Relaxed point defects in NaLi3Cs8As4Ge12 (R3)

Each is one defect in a periodic cell, named by the atoms that it adds and removes. Nearby atoms may have rearranged, and its site needn't be the most stable one. Unless it was free, the lattice is the bulk crystal's, which may come from another functional.

One interstitial Ge atom (As8Cs16Ge25Li6Na2, charge +4), loosely relaxed in r2SCAN:
57
Lattice="-6.8556 11.8743 0 6.8556 11.8743 0 -6.8556 3.9581 -11.2031" pbc="T T T"
Ge -6.887 14.701 -10.785
As -5.642 16.83 -10.682
Ge -8.196 16.872 -10.666
Cs -6.846 20.447 -10.185
Cs -6.888 7.989 -9.975
Cs -10.522 13.71 -10.002
As -0.05 15.743 -9.891
Ge -3.351 21.788 -9.77
Ge -3.388 9.975 -9.715
Cs -3.333 13.796 -9.714
Cs -4.095 5.902 -8.589
Cs -0.033 12.042 -8.518
Ge -6.91 17.522 -8.527
Cs -2.858 17.7 -8.531
Cs -6.701 11.528 -8.388
Ge -7.347 15.142 -8.323
Li -3.262 21.851 -7.197
Li -3.312 9.715 -7.058
Na -0.024 15.774 -7.103
Ge -5.497 19.411 -6.888
Ge -1.406 7.178 -6.8
Ge 2.349 14.506 -6.297
Ge -8.905 14.829 -6.338
As -3.092 24.349 -6.258
As -5.61 8.666 -6.09
Li -6.361 16.428 -6.076
Ge -1.281 20.505 -6.112
Ge -0.262 9.197 -5.968
Ge -3.339 12.248 -6.003
As -4.726 14.369 -5.953
Ge -2.236 14.516 -6.016
Ge 0.011 18.369 -6.044
As -6.768 18.78 -4.807
Cs -6.785 11.779 -4.326
Cs -3.637 5.862 -4.179
Ge 3.745 13.873 -4.204
Cs -3.24 17.634 -4.151
Cs 0.124 12.358 -4.133
Ge -0.035 19.855 -4.018
Ge -3.382 13.677 -3.914
Cs -3.617 9.856 -2.89
Cs -3.184 21.73 -2.894
Cs -0.049 16.056 -2.799
Cs -6.789 15.652 -2.624
Na 0.027 8.047 -1.913
Li 0.081 19.766 -1.416
Li 3.436 13.917 -1.306
Li -3.493 13.984 -1.276
Ge -0.033 22.257 -0.754
Ge 5.568 12.549 -0.721
Ge -5.608 12.551 -0.7
Ge -2.1 6.712 -0.64
Ge 2.159 6.721 -0.564
Ge 3.493 16.4 -0.63
As -3.349 16.485 -0.588
As 2.265 18.57 -0.628
Ge -2.188 18.719 -0.605

One interstitial Ge atom (As8Cs16Ge25Li6Na2, charge -2), loosely relaxed in r2SCAN:
57
Lattice="-6.8556 11.8743 0 6.8556 11.8743 0 -6.8556 3.9581 -11.2031" pbc="T T T"
Ge -1.461 17.817 -10.937
As -11.579 16.195 -10.57
Cs -6.84 19.729 -9.873
Ge -3.5 21.378 -9.657
Cs -6.434 8.252 -9.595
Ge -3.131 10.008 -9.595
Cs -10.023 13.315 -9.632
Cs -3.904 13.724 -9.617
Ge -7.03 15.881 -9.518
Na -0.072 16.098 -8.626
Cs -6.737 23.706 -8.468
Cs -6.873 11.827 -8.175
Cs -3.694 17.792 -8.221
Cs -3.22 6.027 -8.001
Li -3.331 21.735 -7.041
Li -3.439 9.94 -6.904
Li -6.879 15.756 -6.879
Ge 2.055 14.442 -6.167
Ge -2.154 14.669 -6.205
Ge -5.553 20.514 -6.173
Ge -1.222 8.676 -6.146
Ge 0.123 18.282 -6.108
Ge -6.856 18.35 -6.11
Ge -1.227 20.428 -6.061
As -3.389 24.218 -6.057
As -5.575 8.668 -5.969
Ge -3.373 12.429 -6.018
As -4.693 14.541 -6.004
Ge -9.118 14.589 -6.011
Cs -6.981 11.785 -4.324
Cs -0.076 11.84 -4.16
Cs -3.443 17.723 -4.173
As 0.031 7.964 -4.094
Cs -3.539 5.979 -4.022
Ge 3.279 13.78 -4.004
Ge -3.306 13.943 -4.004
Ge -0.01 19.706 -3.97
Cs -0.167 3.995 -2.893
Cs -3.531 21.605 -2.938
Cs 0.085 15.78 -2.676
Cs -3.544 10.132 -2.567
Li 3.363 13.396 -1.39
Na -0.038 7.849 -1.281
Li -3.688 13.858 -1.25
Li 0.327 19.939 -1.338
Ge -6.378 12.952 -1.084
Ge -2.165 6.231 -0.452
Ge 2.441 6.763 -0.459
Ge -1.91 18.645 -0.496
Ge -0.25 10.501 -0.399
As 1.143 12.563 -0.376
Ge 3.552 15.84 -0.446
As -3.201 16.464 -0.441
As 2.226 18.521 -0.417
Ge 5.146 11.526 -0.336
Ge -1.474 12.686 -0.329
Ge 0.518 22.341 -0.143

One interstitial Ge atom (As8Cs16Ge25Li6Na2, charge -4), loosely relaxed in r2SCAN:
57
Lattice="-6.8556 11.8743 0 6.8556 11.8743 0 -6.8556 3.9581 -11.2031" pbc="T T T"
Cs -10.161 13.656 -10.03
As -0.144 15.88 -9.958
Ge -3.59 21.505 -9.834
Cs -6.727 7.836 -9.668
Cs -3.394 13.931 -9.728
Cs -6.858 19.813 -9.659
Ge -6.888 15.885 -9.458
Ge -3.359 9.935 -9.4
Cs -3.379 17.837 -8.542
Cs -6.724 23.817 -8.371
Cs -6.796 11.915 -8.27
Cs -10.236 17.699 -8.337
Na 0.066 16.082 -7.281
Li -3.37 21.839 -7.275
Ge 2.371 14.421 -6.959
Li -6.764 15.662 -6.804
Li -3.399 9.939 -6.723
As -3.076 24.178 -6.335
Ge -6.786 18.256 -6.207
Ge -5.552 20.491 -6.234
Ge -1.241 8.523 -6.107
As -4.747 14.391 -6.052
Ge -1.337 20.714 -6.122
Ge -3.175 12.458 -6.019
Ge -0.026 18.52 -6.02
As -5.688 8.859 -5.941
Ge -9.03 14.619 -5.931
Ge -1.596 14.5 -5.74
Ge 0.97 14.786 -4.976
Cs -3.425 17.667 -4.321
Cs -3.699 5.751 -4.161
Cs -6.873 11.98 -4.247
Ge 3.072 13.593 -4.19
As 0.145 7.799 -4.147
Ge -3.371 13.949 -4.001
Ge -0.222 19.946 -3.973
Cs -0.222 11.555 -3.943
Cs -3.398 21.885 -2.933
Cs -0.115 3.907 -2.806
Cs -3.673 9.702 -2.735
Cs -0.008 16.107 -2.141
Li 3.252 13.758 -1.583
Li -3.442 13.88 -1.373
Na -0.143 7.842 -1.347
Li -0.112 19.841 -1.327
Ge -5.652 12.609 -0.753
Ge 5.527 12.763 -0.798
Ge -2.489 6.473 -0.686
Ge -0.059 22.298 -0.746
Ge 3.906 15.866 -0.423
As 1.911 18.854 -0.363
Ge 0.04 10.469 -0.306
Ge -1.294 12.61 -0.343
As 1.212 12.686 -0.341
As -3.349 16.385 -0.252
Ge -2.239 18.65 -0.333
Ge 2.11 6.571 -0.23

One interstitial Ge atom (As8Cs16Ge25Li6Na2, charge +1, atomic moments summing to 0.5 μB), loosely relaxed in r2SCAN:
57
Lattice="-6.8556 11.8743 0 6.8556 11.8743 0 -6.8556 3.9581 -11.2031" pbc="T T T"
Cs -6.899 19.92 -9.976
Cs -6.872 7.934 -9.88
As 0.039 15.87 -9.86
Cs -10.247 13.837 -9.834
Cs -3.433 13.878 -9.798
Ge -3.402 9.942 -9.681
Ge -3.46 21.79 -9.601
Ge -6.883 16.135 -9.426
Cs -10.473 17.667 -8.638
Cs -6.751 23.927 -8.564
Cs -3.325 17.832 -8.471
Cs -6.805 11.849 -8.379
Li -3.513 9.732 -7.051
Na 0.045 15.859 -7.086
Li -6.64 15.503 -6.952
Li -3.419 21.947 -7.001
Ge -1.564 7.725 -6.544
Ge -5.744 20.504 -6.351
Ge -6.458 18.054 -6.29
As -5.724 8.756 -6.075
Ge -8.863 14.576 -6.109
Ge 2.352 14.642 -6.051
Ge -0.08 18.453 -6.085
Ge -1.384 20.591 -6.066
Ge -3.301 12.2 -6.048
Ge -2.094 14.417 -6.049
As -4.582 14.463 -6.048
As -3.352 24.324 -5.977
Ge -1.031 9.988 -5.76
As -0.252 7.891 -4.357
Cs -6.807 11.875 -4.306
Cs -3.394 17.698 -4.251
Cs -3.687 5.879 -4.166
Ge -3.369 13.683 -3.993
Ge 3.643 13.957 -3.977
Ge -0.107 19.885 -4.005
Cs 0.268 12.406 -3.773
Cs -3.527 9.938 -2.758
Cs 3.491 9.991 -2.775
Cs -6.803 15.802 -2.84
Cs -0.041 16.024 -2.71
Na -0.015 8.11 -1.531
Li -3.346 13.942 -1.381
Li 0.054 19.833 -1.386
Li 3.414 13.92 -1.347
Ge -5.551 12.642 -0.714
Ge 5.632 12.677 -0.683
Ge 0.003 22.355 -0.706
Ge 2.198 6.653 -0.573
Ge -2.222 6.712 -0.485
As -3.321 16.432 -0.548
Ge 3.418 16.385 -0.461
As 2.134 18.532 -0.452
Ge -2.142 18.655 -0.531
Ge -1.225 12.711 -0.373
As 1.295 12.816 -0.268
Ge 0.144 10.602 -0.213

One interstitial Ge atom (As8Cs16Ge25Li6Na2, charge +3, atomic moments summing to 0.5 μB), relaxed in r2SCAN:
57
Lattice="-6.8556 11.8743 0 6.8556 11.8743 0 -6.8556 3.9581 -11.2031" pbc="T T T"
Ge -6.718 14.843 -11.057
Ge -8.211 16.904 -10.785
As -5.668 17.076 -10.825
Cs -6.842 20.476 -10.138
Cs -10.56 13.668 -9.97
Cs -6.84 8.02 -9.936
As -0.048 15.705 -9.856
Ge -3.345 21.802 -9.774
Ge -3.415 10.023 -9.713
Cs -3.435 13.828 -9.681
Ge -7.597 15.136 -8.673
Ge -6.763 17.426 -8.59
Cs -2.813 17.707 -8.589
Cs -4.029 5.83 -8.54
Cs -0.063 12.069 -8.444
Cs -6.767 11.636 -8.339
Li -3.308 9.725 -7.069
Li -3.424 21.811 -7.145
Na 0.021 15.772 -7.048
Ge -8.167 19.104 -6.897
Ge -5.416 19.247 -6.877
Ge 2.392 14.532 -6.205
Ge -8.824 14.734 -6.224
Li -6.49 16.233 -6.192
As -5.625 8.698 -6.106
Ge 0.005 18.394 -6.07
Ge -1.301 20.525 -6.119
As -3.082 24.333 -6.137
Ge -0.045 9.159 -5.972
Ge -2.188 14.48 -5.974
Ge -3.315 12.22 -5.942
As -4.672 14.346 -5.924
As -6.793 18.709 -4.847
Cs -6.818 11.832 -4.287
Cs -3.598 5.847 -4.24
Cs -3.262 17.607 -4.177
Ge 3.524 13.837 -4.053
Cs 0.08 12.274 -4.033
Ge -0.036 19.866 -4.037
Ge -3.362 13.679 -3.877
Cs -3.629 9.86 -2.858
Cs -3.208 21.765 -2.881
Cs 0.018 16.025 -2.766
Cs -6.809 15.627 -2.624
Na 0.031 8.168 -1.945
Li 0.074 19.761 -1.423
Li 3.379 13.901 -1.326
Li -3.45 13.966 -1.226
Ge 5.554 12.542 -0.671
Ge -5.621 12.562 -0.658
Ge -0.033 22.258 -0.741
Ge -2.079 6.736 -0.638
Ge 2.142 6.758 -0.577
Ge 3.531 16.406 -0.628
As -3.372 16.512 -0.567
As 2.28 18.561 -0.65
Ge -2.204 18.742 -0.599

One interstitial Ge atom (As8Cs16Ge25Li6Na2, charge -1, atomic moments summing to 0.5 μB), loosely relaxed in r2SCAN:
57
Lattice="-6.8556 11.8743 0 6.8556 11.8743 0 -6.8556 3.9581 -11.2031" pbc="T T T"
Ge -1.383 17.806 -10.956
As -11.781 16.281 -10.539
Cs -6.823 19.729 -9.855
Cs -10.087 13.396 -9.681
Cs -6.371 8.217 -9.558
Ge -3.121 10.007 -9.581
Cs -3.93 13.71 -9.607
Ge -3.429 21.416 -9.566
Ge -7.03 15.878 -9.522
Cs -6.758 23.666 -8.414
Cs -6.921 11.81 -8.275
Na -0.043 15.997 -8.332
Cs -3.692 17.775 -8.226
Cs -3.188 6.02 -8.052
Li -3.432 9.937 -6.9
Li -6.873 15.747 -6.885
Li -3.332 21.742 -6.948
Ge -1.218 8.674 -6.156
Ge 2.043 14.488 -6.169
Ge -2.157 14.669 -6.19
Ge -5.548 20.496 -6.167
Ge -9.125 14.595 -6.057
Ge -6.864 18.343 -6.114
Ge 0.136 18.272 -6.079
Ge -1.212 20.414 -6.052
As -3.44 24.244 -6.072
As -5.558 8.653 -5.957
Ge -3.369 12.429 -6.023
As -4.692 14.54 -6.013
Cs -6.992 11.788 -4.485
Cs -0.06 11.836 -4.164
Cs -3.437 17.739 -4.176
As 0.02 7.954 -4.101
Cs -3.511 5.971 -4.037
Ge 3.292 13.821 -4.028
Ge -3.319 13.94 -4.003
Ge 0.004 19.706 -3.956
Cs -0.115 4.05 -2.917
Cs -3.524 21.597 -2.915
Cs 0.031 15.768 -2.714
Cs -3.533 10.134 -2.643
Li 3.301 13.438 -1.408
Na -0.006 7.875 -1.311
Li 0.343 19.866 -1.322
Ge -6.406 12.876 -1.248
Li -3.655 13.86 -1.231
Ge -1.914 18.653 -0.48
Ge -2.123 6.292 -0.393
Ge 2.437 6.746 -0.443
Ge -0.257 10.51 -0.413
As 1.121 12.579 -0.385
Ge 3.573 15.932 -0.373
As -3.184 16.461 -0.428
As 2.235 18.362 -0.393
Ge 5.128 11.533 -0.318
Ge -1.465 12.703 -0.327
Ge 0.491 22.35 -0.243

One interstitial Ge atom (As8Cs16Ge25Li6Na2, charge -3, atomic moments summing to 0.4 μB), relaxed in r2SCAN:
57
Lattice="-6.8556 11.8743 0 6.8556 11.8743 0 -6.8556 3.9581 -11.2031" pbc="T T T"
Ge -1.464 17.681 -10.73
As -11.496 16.221 -10.595
Cs -6.857 19.727 -9.91
Cs -10.028 13.312 -9.652
Cs -3.751 13.87 -9.728
Ge -3.529 21.288 -9.656
Cs -6.434 8.251 -9.587
Ge -3.167 10.053 -9.588
Ge -7.041 15.905 -9.569
Na -0.023 16.048 -8.59
Cs -6.726 23.659 -8.443
Cs -6.801 11.847 -8.175
Cs -3.746 17.775 -8.216
Cs -3.261 6.015 -8.022
Li -3.322 21.724 -7.056
Li -3.429 9.945 -6.892
Li -6.894 15.73 -6.916
Ge -1.22 8.666 -6.155
Ge 2.044 14.465 -6.193
Ge -2.157 14.689 -6.207
Ge -5.556 20.481 -6.164
Ge -6.88 18.328 -6.095
Ge 0.151 18.295 -6.069
As -3.428 24.223 -6.072
Ge -3.355 12.441 -6.036
As -4.699 14.534 -6.024
Ge -9.131 14.58 -6.024
Ge -1.232 20.411 -6.042
As -5.585 8.703 -5.943
Cs -7.05 11.767 -4.283
Cs -0.089 11.84 -4.15
Cs -3.44 17.718 -4.159
As 0.005 7.948 -4.09
Cs -3.53 6.009 -3.974
Ge 3.25 13.793 -4.014
Ge -3.321 13.946 -4.009
Ge -0.005 19.735 -3.931
Cs -3.581 21.579 -2.989
Cs -0.236 3.979 -2.91
Cs 0.139 15.799 -2.644
Cs -3.634 10.215 -2.54
Li 3.445 13.32 -1.397
Na -0.089 7.843 -1.267
Li -3.749 13.915 -1.258
Li 0.36 19.995 -1.28
Ge -6.378 13.071 -1.015
Ge 5.258 11.524 -0.726
Ge 2.417 6.779 -0.464
Ge -1.927 18.694 -0.487
Ge -2.178 6.175 -0.421
Ge -0.251 10.524 -0.444
As 1.153 12.581 -0.417
Ge -1.527 12.686 -0.372
Ge 3.691 15.692 -0.391
As -3.195 16.497 -0.423
As 2.216 18.499 -0.387
Ge 0.542 22.304 -0.007

One interstitial As atom (As9Cs16Ge24Li6Na2, charge +1), loosely relaxed in r2SCAN:
57
Lattice="-6.8556 11.8743 0 6.8556 11.8743 0 -6.8556 3.9581 -11.2031" pbc="T T T"
Cs -3.328 13.97 -10.405
As 0.081 15.835 -9.915
Cs -6.824 7.798 -9.8
Cs -10.406 13.8 -9.776
Cs -6.874 19.737 -9.776
Ge -3.485 21.64 -9.567
Ge -3.39 10.042 -9.509
Ge -6.814 15.795 -9.53
Cs -7.132 11.75 -8.608
Cs -10.221 17.809 -8.368
Cs -3.476 17.792 -8.377
Cs -0.01 11.771 -8.333
Ge -4.123 12.914 -7.114
Na 0.078 15.734 -7.143
Li -3.492 9.836 -6.875
Li -6.82 15.86 -6.938
Li -3.424 21.783 -6.943
Ge -1.285 8.617 -6.213
Ge -6.855 18.305 -6.217
Ge -5.611 20.505 -6.212
As -5.645 8.595 -6.087
Ge -2.283 14.423 -6.06
Ge -8.903 14.578 -6.074
Ge -1.295 20.484 -6.071
Ge 2.284 14.455 -5.997
Ge -0.055 18.307 -6.041
As -3.225 24.24 -6.031
As -4.816 14.769 -5.639
As -2.768 11.995 -5.29
Cs -6.802 11.748 -4.355
Cs -3.48 5.885 -4.25
As -0.036 7.87 -4.179
Cs -3.51 17.916 -4.098
Cs 0.445 11.678 -3.98
Ge 3.632 13.816 -3.968
Ge -0.019 19.767 -3.993
Ge -3.458 13.847 -3.79
Cs -3.193 21.726 -2.945
Cs -0.078 4.003 -2.717
Cs 0.051 15.803 -2.679
Cs -3.369 9.641 -2.629
Na 0.032 7.877 -1.433
Li 0.086 19.746 -1.355
Li 3.42 13.766 -1.346
Li -3.301 13.965 -1.148
Ge 5.716 12.619 -0.777
Ge 0.125 22.305 -0.756
Ge -5.476 12.613 -0.747
Ge 2.264 6.552 -0.458
Ge -2.268 6.573 -0.446
Ge 0.055 10.483 -0.433
Ge -1.259 12.602 -0.379
As 1.246 12.691 -0.373
Ge 3.395 16.233 -0.433
As 2.09 18.365 -0.412
Ge -2.068 18.574 -0.393
As -3.229 16.365 -0.264

One interstitial As atom (As9Cs16Ge24Li6Na2, charge +3), loosely relaxed in r2SCAN:
57
Lattice="-6.8556 11.8743 0 6.8556 11.8743 0 -6.8556 3.9581 -11.2031" pbc="T T T"
Ge -7.013 14.475 -11.148
Ge -7.841 16.95 -10.643
Cs -6.892 8.008 -9.978
Cs -10.536 13.691 -10.031
Cs -6.907 20.36 -9.975
As -0.054 15.852 -9.857
Ge -3.417 21.745 -9.759
Ge -3.423 10.048 -9.62
Cs -3.439 13.97 -9.59
Cs -3.965 6.079 -8.614
Ge -7.274 15.096 -8.618
Cs -0.086 12.064 -8.516
As -6.371 17.363 -8.482
Cs -2.973 17.971 -8.542
Cs -6.774 11.554 -8.403
Li -3.316 21.876 -7.18
Na -0.009 15.855 -7.076
Li -3.473 9.831 -6.953
Ge -7.946 18.312 -6.718
Ge -8.922 15.065 -6.595
Ge -5.587 19.974 -6.518
As -9.802 12.585 -6.415
Ge 2.372 14.527 -6.377
Li -6.41 16.197 -6.094
As -5.682 8.739 -6.041
Ge -0.994 8.872 -6
Ge -0.042 18.437 -6.04
Ge -1.347 20.571 -6.041
Ge -3.312 12.27 -5.913
Ge -2.131 14.504 -5.903
As -4.611 14.415 -5.778
As 0.155 6.993 -4.605
Ge -2.91 2.123 -4.382
Cs 0.238 12.077 -4.423
Cs -6.756 11.817 -4.297
Cs -3.652 5.923 -4.208
Cs -3.248 17.669 -4.136
Ge -0.079 19.875 -3.978
Ge -3.249 13.649 -3.794
Cs -3.596 9.83 -2.859
Cs -0.028 15.907 -2.709
Cs -3.234 21.8 -2.735
Cs -6.751 15.68 -2.616
Na -0.072 8.03 -1.825
Li 3.351 13.813 -1.375
Li 0.048 19.797 -1.371
Li -3.36 13.981 -1.152
Ge -2.186 6.588 -0.653
As 1.115 12.388 -0.658
Ge -5.548 12.588 -0.659
Ge 5.631 12.645 -0.73
Ge -0.021 22.321 -0.691
Ge 3.349 16.307 -0.591
As 2.181 18.509 -0.605
Ge 2.157 6.808 -0.485
As -3.386 16.545 -0.49
Ge -2.191 18.761 -0.492

One interstitial As atom (As9Cs16Ge24Li6Na2, charge -1), loosely relaxed in r2SCAN:
57
Lattice="-6.8556 11.8743 0 6.8556 11.8743 0 -6.8556 3.9581 -11.2031" pbc="T T T"
Cs -10.236 13.863 -10.092
Cs -6.844 19.752 -9.877
Cs -6.762 7.839 -9.834
As 0.063 15.867 -9.719
Ge -3.243 9.686 -9.567
Cs -3.331 13.757 -9.555
Ge -6.794 15.886 -9.576
Ge -3.41 21.654 -9.641
Cs -6.434 23.796 -8.566
Cs -7.032 11.719 -8.503
Cs -3.414 17.952 -8.538
Cs -10.186 17.729 -8.435
Li -3.616 9.48 -7.03
Li -6.371 15.561 -6.925
Na -0.349 15.622 -6.882
Li -3.458 21.804 -6.94
As -2.341 11.478 -6.56
Ge -1.253 8.567 -6.364
Ge 2.413 14.685 -6.31
Ge -6.78 18.157 -6.273
Ge -5.592 20.389 -6.329
Ge -8.766 14.594 -6.19
As -3.275 24.351 -6.197
Ge -4.475 12.901 -6.141
As -5.747 8.673 -5.991
As -3.949 15.445 -6.005
Ge -0.109 18.352 -6.012
Ge -1.389 20.51 -6.003
Ge -1.976 13.692 -5.482
As -0.052 7.836 -4.285
Cs -3.513 6.018 -4.231
Cs 0.513 11.59 -4.205
Ge 3.541 13.963 -4.158
Cs -7.177 11.724 -4.122
Cs -3.528 18.18 -3.968
Ge -3.949 14.003 -3.931
Ge -0.104 19.787 -3.932
Cs -3.281 10.326 -3.208
Cs -0.029 4.047 -2.888
Cs -0.14 15.729 -2.83
Cs 3.526 9.901 -2.396
Na 0.052 7.938 -1.521
Li 3.44 13.826 -1.493
Li -3.378 13.974 -1.356
Li 0.107 19.789 -1.329
Ge -5.57 12.665 -0.613
As -3.405 16.443 -0.643
Ge 0.067 22.327 -0.559
Ge -2.215 6.616 -0.528
Ge 0.097 10.528 -0.476
Ge 5.622 12.61 -0.545
As 1.29 12.716 -0.451
Ge 3.474 16.256 -0.515
As 2.146 18.367 -0.488
Ge -1.216 12.667 -0.446
Ge -2.049 18.544 -0.363
Ge 2.279 6.721 -0.261

One interstitial As atom (As9Cs16Ge24Li6Na2, charge -3), loosely relaxed in r2SCAN:
57
Lattice="-6.8556 11.8743 0 6.8556 11.8743 0 -6.8556 3.9581 -11.2031" pbc="T T T"
Cs -6.928 19.566 -10.227
Cs -6.843 7.962 -9.88
As -0.093 15.935 -9.762
Cs -10.76 13.596 -9.66
Cs -3.26 13.858 -9.656
Ge -6.845 15.98 -9.713
Ge -3.517 21.612 -9.603
Ge -3.468 10.066 -9.535
Cs -10.174 17.644 -8.632
Cs -6.874 12.055 -8.509
Cs -3.478 17.661 -8.41
Cs -0.132 11.684 -8.263
Li -6.689 15.685 -7.119
Na -0.18 15.725 -6.97
Li -3.398 21.849 -6.958
Li -3.359 10.054 -6.879
Ge -1.241 8.52 -6.425
As -4.807 14.224 -6.402
Ge -5.572 20.453 -6.403
Ge -6.792 18.241 -6.32
Ge -8.945 14.632 -6.201
As -5.602 8.873 -6.059
Ge 2.248 14.561 -6.066
Ge 0.151 18.498 -6.124
Ge -1.252 20.587 -6.1
As -3.304 24.313 -6.001
Ge -3.173 12.455 -5.737
Ge -2.539 14.887 -5.627
Cs -3.334 6.078 -4.356
As 0.015 7.919 -4.326
Cs -6.8 11.945 -4.277
Cs 0.192 11.816 -4.076
Ge 3.605 13.98 -4.02
Cs -3.471 18.015 -4.033
Ge 0.015 19.909 -4.018
Ge -3.403 13.762 -3.519
Cs -6.693 15.766 -3.058
Cs 0.326 16.106 -3.015
Cs -3.481 10.058 -2.758
Cs 3.464 10.094 -2.549
As -1.524 13.679 -1.761
Na -0.114 8.042 -1.56
Li 3.41 13.914 -1.38
Li 0.01 19.864 -1.332
Li -3.788 14.239 -1.085
Ge 5.66 12.786 -0.663
Ge 3.482 16.387 -0.582
Ge -0.084 22.41 -0.616
Ge -5.494 12.575 -0.542
Ge -2.315 6.793 -0.396
Ge 2.148 6.926 -0.362
Ge 0.437 10.444 -0.368
As -3.41 16.57 -0.41
As 2.051 18.436 -0.418
Ge -2.172 18.718 -0.398
Ge -1.81 11.785 -0.262
As 1.823 12.493 -0.209

One interstitial As atom (As9Cs16Ge24Li6Na2, charge +2, atomic moments summing to 0.4 μB), loosely relaxed in r2SCAN:
57
Lattice="-6.8556 11.8743 0 6.8556 11.8743 0 -6.8556 3.9581 -11.2031" pbc="T T T"
Ge -7.877 16.873 -10.714
Cs -10.487 13.723 -9.983
Cs -6.885 20.336 -10.043
Cs -6.871 7.976 -9.938
As -0.043 15.838 -9.87
Cs -3.453 13.965 -9.668
Ge -3.406 21.751 -9.738
Ge -3.417 10.046 -9.633
Cs -3.888 5.988 -8.604
Ge -7.115 14.98 -8.596
Cs -0.04 12.022 -8.46
As -6.422 17.341 -8.519
Cs -3.045 17.94 -8.549
Cs -6.808 11.56 -8.432
Li -3.317 21.895 -7.15
Na -0.024 15.848 -7.099
Li -3.467 9.848 -6.963
Ge -7.879 18.415 -6.738
Ge -8.971 14.921 -6.567
Ge -5.568 20.083 -6.464
Ge 2.284 14.513 -6.253
As -3.057 24.412 -6.315
Li -6.502 16.156 -6.127
Ge -0.014 18.43 -6.056
Ge -1.324 20.56 -6.083
As -5.659 8.738 -6.048
Ge -0.985 8.952 -5.974
Ge -3.359 12.295 -5.93
Ge -2.153 14.513 -5.923
As -4.632 14.445 -5.735
As 0.152 7.06 -4.576
Cs -6.803 11.838 -4.326
Cs 0.234 12.058 -4.325
Ge 3.828 14.003 -4.29
Cs -3.601 5.923 -4.225
Cs -3.254 17.667 -4.14
Ge -0.079 19.873 -3.995
Ge -3.228 13.654 -3.793
Cs -3.554 9.858 -2.846
Cs -3.292 21.845 -2.791
Cs 0.012 15.841 -2.749
Cs -6.769 15.705 -2.627
Na -0.066 8.091 -1.793
Li 3.342 13.823 -1.372
Li 0.058 19.785 -1.382
Li -3.316 13.947 -1.134
Ge -5.549 12.59 -0.675
As 1.103 12.555 -0.71
Ge 5.628 12.636 -0.735
Ge -0.016 22.313 -0.71
Ge -2.163 6.616 -0.627
Ge 3.395 16.322 -0.583
As 2.199 18.513 -0.589
Ge 2.148 6.759 -0.509
As -3.359 16.524 -0.495
Ge -2.193 18.759 -0.512
Ge -0.122 10.549 -0.052

One interstitial As atom (As9Cs16Ge24Li6Na2, charge -2, atomic moments summing to 0.4 μB), relaxed in r2SCAN:
57
Lattice="-6.8556 11.8743 0 6.8556 11.8743 0 -6.8556 3.9581 -11.2031" pbc="T T T"
Cs -6.995 19.608 -10.199
Cs -6.854 7.98 -9.874
Cs -10.635 13.641 -9.681
As -0.044 15.919 -9.733
Cs -3.22 13.859 -9.609
Ge -6.81 15.94 -9.618
Ge -3.536 21.616 -9.584
Ge -3.441 10.058 -9.55
Cs -10.231 17.691 -8.58
Cs -6.86 11.997 -8.445
Cs -3.472 17.702 -8.384
Cs -0.079 11.691 -8.326
Li -6.69 15.71 -7.026
Li -3.397 21.856 -6.951
Li -3.36 10.041 -6.895
Na -0.18 15.719 -6.95
Ge -1.237 8.539 -6.422
As -4.825 14.228 -6.388
Ge -5.567 20.468 -6.394
Ge -6.791 18.259 -6.32
Ge -8.944 14.637 -6.163
As -5.602 8.87 -6.086
Ge 2.25 14.57 -6.055
Ge 0.136 18.501 -6.136
Ge -1.254 20.598 -6.103
As -3.307 24.319 -6.019
Ge -3.18 12.452 -5.783
Ge -2.548 14.886 -5.637
Cs -3.331 6.08 -4.352
As 0.013 7.926 -4.326
Cs -6.812 11.931 -4.27
Cs 0.161 11.805 -4.191
Cs -3.477 18 -4.051
Ge 3.589 13.949 -4.009
Ge 0.027 19.919 -4.033
Ge -3.455 13.739 -3.568
Cs -6.702 15.757 -3.03
Cs 0.343 16.188 -3.038
Cs -3.478 10.059 -2.769
Cs 3.483 10.054 -2.617
As -1.516 13.723 -1.845
Na -0.133 7.977 -1.577
Li 3.418 13.883 -1.368
Li 0.023 19.863 -1.354
Li -3.774 14.242 -1.113
Ge -5.523 12.593 -0.555
Ge 5.649 12.747 -0.608
Ge 3.434 16.367 -0.55
Ge -0.059 22.387 -0.584
Ge -2.332 6.753 -0.396
Ge 2.153 6.944 -0.354
As -3.442 16.596 -0.442
As 2.032 18.436 -0.398
Ge -2.169 18.724 -0.424
Ge 0.48 10.341 -0.3
Ge -1.651 11.864 -0.305
As 1.64 12.481 -0.251

Cs in place of one Ge atom (As8Cs17Ge23Li6Na2, charge +1, atomic moments summing to 0.7 μB), relaxed in r2SCAN:
56
Lattice="-6.8556 11.8743 0 6.8556 11.8743 0 -6.8556 3.9581 -11.2031" pbc="T T T"
Cs -6.805 8.025 -9.855
Cs -10.115 13.648 -9.921
Cs -6.996 19.806 -9.87
Cs -3.508 13.849 -9.807
As 0.492 15.479 -9.682
Ge -3.356 9.921 -9.607
Ge -6.939 15.885 -9.58
Ge -3.497 21.656 -9.574
Cs -10.229 17.918 -8.484
Cs -3.965 17.965 -8.526
Cs -6.888 23.575 -8.528
Cs -6.832 11.862 -8.276
Na -1.082 16.82 -7.775
Li -3.466 9.888 -6.961
Li -6.812 15.788 -6.938
Li -3.321 21.737 -6.904
Cs 1.349 14.865 -6.283
Ge -5.61 20.536 -6.28
Ge -1.281 8.658 -6.209
Ge -6.902 18.345 -6.25
Ge -1.268 20.136 -6.232
As -5.661 8.759 -6.064
Ge -3.345 12.393 -6.109
As -4.653 14.517 -6.061
Ge -2.132 14.614 -6.134
Ge -8.862 14.443 -6.005
Ge 0.465 18.261 -5.908
As -3.145 24.143 -5.93
As 0.039 7.911 -4.211
Cs -6.734 11.791 -4.193
Cs -3.557 17.763 -4.247
Cs -3.243 5.961 -4.087
Cs -0.042 11.67 -4.084
Ge -3.337 13.841 -4.033
Ge -0.075 19.83 -4.021
Ge 3.666 13.658 -3.905
Cs -3.502 9.882 -2.826
Cs -6.819 15.687 -2.781
Cs -3.365 21.736 -2.829
Cs -0.071 15.894 -2.601
Na -0.02 7.909 -1.46
Li -3.414 13.91 -1.387
Li 0.09 19.777 -1.385
Li 3.43 13.726 -1.287
Ge -0.052 22.314 -0.659
Ge -5.563 12.589 -0.603
Ge 2.262 6.651 -0.488
Ge -1.328 12.62 -0.464
As -3.34 16.378 -0.455
As 2.149 18.428 -0.457
Ge -2.088 18.562 -0.49
Ge -2.207 6.523 -0.426
Ge 0.019 10.493 -0.437
As 1.181 12.69 -0.441
Ge 3.357 16.24 -0.445
Ge 5.678 12.617 -0.068
